Relaxed structures: Fd-3m LaMg2(111) on Fm-3m Cu(111)

3 cells of LaMg2(111) on 19 of Cu(111), with [11-2] along [2-53]; the film is strained by +2.6% and +2.6% in the plane and −1.9% along its normal. The learned potential PET-MAD placed the film on the substrate, for up to three pairs of terminations. DFT then relaxed up to 6 Å on each side of the interface, with the rest of the substrate held and the rest of the film rigid, and the same atoms of each slab alone.

The interface (114 Cu, 18 La and 36 Mg atoms), relaxed in r2SCAN+rVV10:
168
Lattice="-1.262 -10.929 0 8.8338 -6.5574 0 0 0 38.4" pbc="T T F"
Cu 5.048 -14.577 6.756
Cu 7.572 -14.577 6.756
Cu 1.262 -12.391 6.756
Cu 3.787 -12.391 6.756
Cu 6.31 -12.391 6.756
Cu 0.001 -10.205 6.756
Cu 2.525 -10.205 6.756
Cu 5.048 -10.205 6.756
Cu 7.572 -10.205 6.756
Cu 1.263 -8.019 6.756
Cu 3.787 -8.019 6.756
Cu 6.31 -8.019 6.756
Cu 0.001 -5.834 6.756
Cu 2.525 -5.834 6.756
Cu 5.048 -5.834 6.756
Cu 7.572 -5.834 6.756
Cu 1.263 -3.648 6.756
Cu 3.787 -3.648 6.756
Cu 0.001 -1.462 6.756
Cu 7.572 -16.034 8.784
Cu 3.786 -13.849 8.784
Cu 6.31 -13.849 8.784
Cu 0 -11.663 8.784
Cu 2.524 -11.663 8.784
Cu 5.048 -11.663 8.784
Cu 7.572 -11.663 8.784
Cu 1.262 -9.477 8.784
Cu 3.786 -9.477 8.784
Cu 6.31 -9.477 8.784
Cu 0 -7.291 8.784
Cu 2.524 -7.291 8.784
Cu 5.048 -7.291 8.784
Cu 7.572 -7.291 8.784
Cu 1.262 -5.106 8.784
Cu 3.786 -5.106 8.784
Cu 6.31 -5.106 8.784
Cu 0 -2.92 8.784
Cu 2.524 -2.92 8.784
Cu 6.315 -15.298 10.816
Cu 2.529 -13.113 10.816
Cu 5.053 -13.113 10.816
Cu 7.577 -13.113 10.816
Cu -1.257 -10.927 10.816
Cu 1.267 -10.927 10.816
Cu 3.791 -10.927 10.816
Cu 6.315 -10.927 10.816
Cu 0.005 -8.741 10.816
Cu 2.529 -8.741 10.816
Cu 5.053 -8.741 10.816
Cu 7.577 -8.741 10.816
Cu 1.267 -6.555 10.816
Cu 3.791 -6.555 10.816
Cu 6.315 -6.555 10.816
Cu 0.005 -4.369 10.816
Cu 2.529 -4.369 10.816
Cu 5.053 -4.369 10.816
Cu 1.267 -2.184 10.816
Cu 5.057 -10.21 12.846
Cu 2.522 -5.832 12.844
Cu 7.585 -5.827 12.839
Cu 5.057 -14.574 12.865
Cu 7.581 -14.573 12.879
Cu 1.269 -12.39 12.871
Cu 3.791 -12.387 12.861
Cu 6.318 -12.392 12.883
Cu 0.007 -10.206 12.868
Cu 2.526 -10.199 12.858
Cu 7.578 -10.204 12.863
Cu 1.267 -8.019 12.865
Cu 3.8 -8.008 12.887
Cu 6.306 -8.017 12.883
Cu 0.003 -5.829 12.88
Cu 5.06 -5.841 12.882
Cu 1.274 -3.646 12.869
Cu 3.798 -3.644 12.858
Cu 0.009 -1.465 12.858
Cu 7.57 -16.041 14.913
Cu 6.302 -13.86 14.937
Cu 3.793 -13.826 14.9
Cu 0.002 -11.678 14.917
Cu 2.514 -11.656 14.905
Cu 5.047 -11.66 14.919
Cu 7.569 -11.647 14.934
Cu 1.251 -9.479 14.911
Cu 3.812 -9.491 14.869
Cu 6.28 -9.5 14.897
Cu 0.015 -7.289 14.925
Cu 2.52 -7.259 14.899
Cu 7.575 -7.255 14.864
Cu 1.269 -5.107 14.925
Cu 3.753 -5.122 14.863
Cu 6.351 -5.125 14.888
Cu 0.014 -2.937 14.901
Cu 2.538 -2.915 14.921
Cu 5.051 -7.289 15.032
Cu 2.603 -8.717 16.806
Cu 7.519 -8.687 16.773
Cu 5.039 -4.454 16.754
Cu 7.567 -13.111 16.922
Cu 2.537 -13.098 17.005
Cu 5.063 -13.066 17.024
Cu 1.236 -10.927 16.998
Cu 3.719 -10.924 16.956
Cu -0.087 -8.747 16.975
Cu 0.034 -4.427 17.015
Cu 2.561 -4.326 16.994
Cu 1.248 -2.22 17.004
Cu 0.024 -0.05 16.985
Cu 6.288 -15.283 17.085
Cu 6.314 -10.941 17.067
Cu 5.05 -8.795 17.119
Cu 1.24 -6.59 17.065
Cu 3.743 -6.53 17.113
Cu 6.336 -6.547 17.14
La 4.028 -14.615 19.278
Mg 4.62 -10.994 19.348
La 7.884 -9.484 19.285
La 1.562 -8.844 19.277
Mg 1.93 -5.208 19.348
Mg 6.983 -16.737 19.361
La 7.483 -13.168 19.769
La 1.175 -12.441 19.777
La 4.936 -7.332 19.777
Mg 5.616 -15.726 22.029
Mg 4.338 -12.743 22.032
Mg 3.114 -9.929 22.018
Mg -0.152 -9.539 22.05
Mg 8.117 -7.623 22.034
Mg 1.792 -6.925 22.028
Mg 3.619 -4.451 22.047
Mg 0.572 -4.09 22.026
Mg 6.177 -10.275 22.053
La 7.473 -13.165 23.792
La 1.16 -12.437 23.778
La 4.947 -7.336 23.774
Mg 4.118 -14.61 24.502
Mg 7.904 -9.509 24.502
Mg 1.594 -8.781 24.502
La 7.066 -16.799 25.161
La 4.542 -10.971 25.161
La 2.018 -5.142 25.161
Mg 5.804 -13.888 26.983
Mg 2.646 -13.518 26.983
Mg 7.693 -11.332 26.982
Mg 1.383 -10.603 26.982
Mg 6.432 -8.418 26.983
Mg 3.28 -8.059 26.983
Mg 0.122 -7.689 26.983
Mg 5.169 -5.503 26.982
Mg 0.756 -2.23 26.983
La 7.055 -16.797 28.857
La 4.531 -10.968 28.857
La 2.007 -5.139 28.857
Mg 7.481 -13.156 29.413
Mg 1.171 -12.427 29.413
Mg 4.957 -7.327 29.413
La 4.113 -14.614 30.088
La 7.899 -9.514 30.088
La 1.589 -8.785 30.088
Mg 7.268 -14.976 31.803
Mg 6.006 -12.067 31.805
Mg 2.849 -11.703 31.804
Mg -0.304 -11.338 31.805
Mg 4.744 -9.147 31.803
Mg 6.635 -6.603 31.804
Mg 3.482 -6.238 31.805
Mg 0.325 -5.875 31.804
Mg 2.22 -3.318 31.803

The strained slab of Fd-3m LaMg2(111) alone (18 La and 36 Mg atoms), relaxed in r2SCAN+rVV10:
54
Lattice="-1.262 -10.929 0 8.8338 -6.5574 0 0 0 25.92" pbc="T T F"
La 4.107 -14.607 6.604
La 7.896 -9.514 6.603
La 1.593 -8.778 6.603
Mg 7.073 -16.786 6.932
Mg 4.546 -10.96 6.935
Mg 2.021 -5.13 6.935
La 7.443 -13.169 7.712
La 1.131 -12.435 7.713
La 4.924 -7.335 7.713
Mg 5.58 -15.717 9.495
Mg 4.307 -12.777 9.496
Mg 6.19 -10.248 9.495
Mg 3.058 -9.889 9.493
Mg -0.119 -9.518 9.496
Mg 8.094 -7.677 9.496
Mg 1.784 -6.949 9.495
Mg 3.664 -4.418 9.496
Mg 0.533 -4.06 9.493
La 7.461 -13.158 11.323
La 1.15 -12.427 11.327
La 4.937 -7.329 11.327
Mg 4.104 -14.611 11.971
Mg 7.89 -9.511 11.971
Mg 1.58 -8.782 11.971
La 7.053 -16.801 12.63
La 4.529 -10.972 12.63
La 2.005 -5.144 12.63
Mg 5.79 -13.89 14.451
Mg 2.632 -13.519 14.452
Mg 7.68 -11.333 14.45
Mg 1.37 -10.605 14.45
Mg 6.418 -8.419 14.452
Mg 3.266 -8.061 14.451
Mg 0.108 -7.691 14.452
Mg 5.156 -5.505 14.45
Mg 0.742 -2.232 14.451
La 7.042 -16.798 16.326
La 4.518 -10.97 16.326
La 1.994 -5.141 16.326
Mg 7.468 -13.157 16.882
Mg 1.158 -12.429 16.882
Mg 4.944 -7.329 16.882
La 4.099 -14.616 17.557
La 7.885 -9.515 17.557
La 1.575 -8.787 17.557
Mg 7.254 -14.977 19.272
Mg 5.992 -12.068 19.274
Mg 2.835 -11.705 19.273
Mg -0.318 -11.34 19.274
Mg 4.73 -9.148 19.272
Mg 6.621 -6.605 19.273
Mg 3.468 -6.24 19.274
Mg 0.311 -5.876 19.273
Mg 2.206 -3.32 19.272

The interface (114 Cu, 18 La and 36 Mg atoms), relaxed in r2SCAN+rVV10:
168
Lattice="-1.262 -10.929 0 8.8338 -6.5574 0 0 0 38.4" pbc="T T F"
Cu 5.048 -14.577 6.836
Cu 7.572 -14.577 6.836
Cu 1.262 -12.391 6.836
Cu 3.787 -12.391 6.836
Cu 6.31 -12.391 6.836
Cu 0.001 -10.205 6.836
Cu 2.525 -10.205 6.836
Cu 5.048 -10.205 6.836
Cu 7.572 -10.205 6.836
Cu 1.263 -8.019 6.836
Cu 3.787 -8.019 6.836
Cu 6.31 -8.019 6.836
Cu 0.001 -5.834 6.836
Cu 2.525 -5.834 6.836
Cu 5.048 -5.834 6.836
Cu 7.572 -5.834 6.836
Cu 1.263 -3.648 6.836
Cu 3.787 -3.648 6.836
Cu 0.001 -1.462 6.836
Cu 7.572 -16.034 8.863
Cu 3.786 -13.849 8.863
Cu 6.31 -13.849 8.863
Cu 0 -11.663 8.863
Cu 2.524 -11.663 8.863
Cu 5.048 -11.663 8.863
Cu 7.572 -11.663 8.863
Cu 1.262 -9.477 8.863
Cu 3.786 -9.477 8.863
Cu 6.31 -9.477 8.863
Cu 0 -7.291 8.863
Cu 2.524 -7.291 8.863
Cu 5.048 -7.291 8.863
Cu 7.572 -7.291 8.863
Cu 1.262 -5.106 8.863
Cu 3.786 -5.106 8.863
Cu 6.31 -5.106 8.863
Cu 0 -2.92 8.863
Cu 2.524 -2.92 8.863
Cu 6.315 -15.298 10.896
Cu 2.529 -13.113 10.896
Cu 5.053 -13.113 10.896
Cu 7.577 -13.113 10.896
Cu -1.257 -10.927 10.896
Cu 1.267 -10.927 10.896
Cu 3.791 -10.927 10.896
Cu 6.315 -10.927 10.896
Cu 0.005 -8.741 10.896
Cu 2.529 -8.741 10.896
Cu 5.053 -8.741 10.896
Cu 7.577 -8.741 10.896
Cu 1.267 -6.555 10.896
Cu 3.791 -6.555 10.896
Cu 6.315 -6.555 10.896
Cu 0.005 -4.369 10.896
Cu 2.529 -4.369 10.896
Cu 5.053 -4.369 10.896
Cu 1.267 -2.184 10.896
Cu 5.033 -14.592 12.937
Cu 7.584 -14.588 12.915
Cu 6.298 -12.398 12.909
Cu 7.571 -10.187 12.917
Cu 1.296 -8.031 12.925
Cu 0.013 -5.832 12.908
Cu 2.547 -5.829 12.934
Cu 1.273 -3.625 12.925
Cu 0.01 -1.429 12.947
Cu 1.273 -12.387 12.97
Cu 3.788 -12.395 12.964
Cu 0.021 -10.202 12.957
Cu 2.538 -10.211 12.967
Cu 5.054 -10.209 12.956
Cu 3.819 -8.028 12.954
Cu 6.326 -8.011 12.984
Cu 5.054 -5.84 12.989
Cu 7.579 -5.824 12.979
Cu 3.787 -3.646 12.966
Cu 6.308 -13.889 14.897
Cu 7.543 -11.659 14.88
Cu 0.043 -7.322 14.903
Cu 2.565 -7.281 14.948
Cu 1.278 -5.069 14.915
Cu -0.016 -2.884 14.927
Cu 7.621 -16.037 15.015
Cu 3.775 -13.863 15.018
Cu 2.529 -11.673 15.039
Cu 5.066 -11.678 15.005
Cu 0.017 -11.65 15.029
Cu 1.273 -9.472 15.028
Cu 3.795 -9.495 15.019
Cu 6.297 -9.512 15.024
Cu 2.513 -2.925 15.037
Cu 5.063 -7.306 15.071
Cu 7.586 -7.277 15.056
Cu 3.777 -5.08 15.054
Cu 6.303 -5.113 15.058
Cu 7.62 -13.127 16.793
Cu -0.083 -4.392 16.834
Cu 1.24 -6.477 16.867
Cu 6.422 -15.291 17.011
Cu 5.136 -13.198 16.968
Cu 7.505 -8.832 17.041
Cu 2.531 -8.667 17.017
Cu 1.163 -2.203 17.029
Cu 2.494 -13.147 17.09
Cu 3.836 -11.008 17.069
Cu -1.203 -10.874 17.139
Cu 1.286 -10.877 17.112
Cu 5.039 -8.833 17.133
Cu 3.74 -6.497 17.084
Cu 6.33 -6.573 17.153
Cu 5.018 -4.369 17.184
Cu 6.314 -11.027 17.32
Cu 0.063 -8.672 17.293
Cu 2.457 -4.347 17.271
Mg 7.201 -13.232 19.178
Mg 4.117 -12.819 19.212
Mg 0.994 -12.447 19.225
Mg 2.913 -9.891 19.218
Mg 7.976 -7.704 19.249
Mg 1.733 -7.053 19.196
Mg 0.395 -3.987 19.195
Mg 5.379 -15.728 19.252
Mg 4.796 -7.366 19.256
La -0.242 -9.522 20.649
La 6.063 -10.277 20.672
La 3.516 -4.436 20.668
Mg 2.682 -11.719 21.617
Mg 6.477 -6.626 21.632
Mg 0.157 -5.904 21.566
La 5.602 -13.92 22.307
La 3.086 -8.092 22.312
La 0.559 -2.258 22.313
Mg 6.872 -16.835 24.058
Mg 2.452 -13.55 24.057
Mg 7.5 -11.364 24.058
Mg 4.348 -11.006 24.058
Mg 1.19 -10.636 24.058
Mg 6.237 -8.45 24.057
Mg -0.072 -7.721 24.057
Mg 4.976 -5.535 24.058
Mg 1.824 -5.177 24.058
La 5.604 -13.92 25.876
La 3.08 -8.091 25.876
La 0.556 -2.262 25.876
Mg 6.027 -10.27 26.538
Mg -0.283 -9.542 26.538
Mg 3.503 -4.441 26.538
La 2.666 -11.732 27.196
La 6.452 -6.631 27.196
La 0.142 -5.903 27.196
Mg 7.073 -15.003 29.004
Mg 3.934 -14.644 28.997
Mg 5.817 -12.102 28.998
Mg -0.492 -11.374 28.998
Mg 7.72 -9.543 28.997
Mg 4.549 -9.174 29.004
Mg 1.41 -8.815 28.997
Mg 3.294 -6.274 28.998
Mg 2.025 -3.346 29.004
La 2.663 -11.729 30.755
La 6.449 -6.629 30.755
La 0.139 -5.9 30.755
Mg 5.6 -13.917 31.572
Mg 3.076 -8.088 31.572
Mg 0.552 -2.26 31.572
La 6.026 -10.277 31.864
La -0.284 -9.549 31.864
La 3.502 -4.449 31.864

The strained slab of Fd-3m LaMg2(111) alone (18 La and 36 Mg atoms), relaxed in r2SCAN+rVV10:
54
Lattice="-1.262 -10.929 0 8.8338 -6.5574 0 0 0 25.92" pbc="T T F"
Mg 5.444 -15.732 6.591
Mg 7.344 -13.17 6.578
Mg 4.176 -12.807 6.591
Mg 1.034 -12.443 6.578
Mg 2.92 -9.903 6.591
Mg 7.963 -7.705 6.591
Mg 4.821 -7.343 6.577
Mg 1.653 -6.976 6.59
Mg 0.397 -4.074 6.59
La 6.073 -10.263 8.41
La -0.237 -9.534 8.41
La 3.549 -4.435 8.41
Mg 2.71 -11.718 9.017
Mg 6.496 -6.618 9.017
Mg 0.186 -5.888 9.017
La 5.669 -13.899 9.548
La 3.146 -8.068 9.547
La 0.62 -2.24 9.55
Mg 6.922 -16.822 11.466
Mg 2.502 -13.537 11.465
Mg 7.55 -11.352 11.467
Mg 4.398 -10.993 11.466
Mg 1.24 -10.623 11.467
Mg 6.288 -8.437 11.465
Mg -0.022 -7.709 11.465
Mg 5.026 -5.523 11.467
Mg 1.874 -5.165 11.466
La 5.654 -13.908 13.284
La 3.13 -8.079 13.284
La 0.606 -2.25 13.284
Mg 6.077 -10.258 13.946
Mg -0.233 -9.529 13.946
Mg 3.553 -4.429 13.946
La 2.716 -11.719 14.604
La 6.502 -6.619 14.604
La 0.192 -5.89 14.604
Mg 7.123 -14.991 16.412
Mg 3.984 -14.631 16.405
Mg 5.868 -12.09 16.406
Mg -0.442 -11.361 16.406
Mg 7.77 -9.531 16.405
Mg 4.599 -9.162 16.412
Mg 1.46 -8.802 16.405
Mg 3.344 -6.261 16.406
Mg 2.075 -3.333 16.412
La 2.713 -11.716 18.163
La 6.499 -6.616 18.163
La 0.189 -5.888 18.163
Mg 5.65 -13.905 18.98
Mg 3.126 -8.076 18.98
Mg 0.602 -2.247 18.98
La 6.076 -10.265 19.272
La -0.234 -9.536 19.272
La 3.552 -4.436 19.272
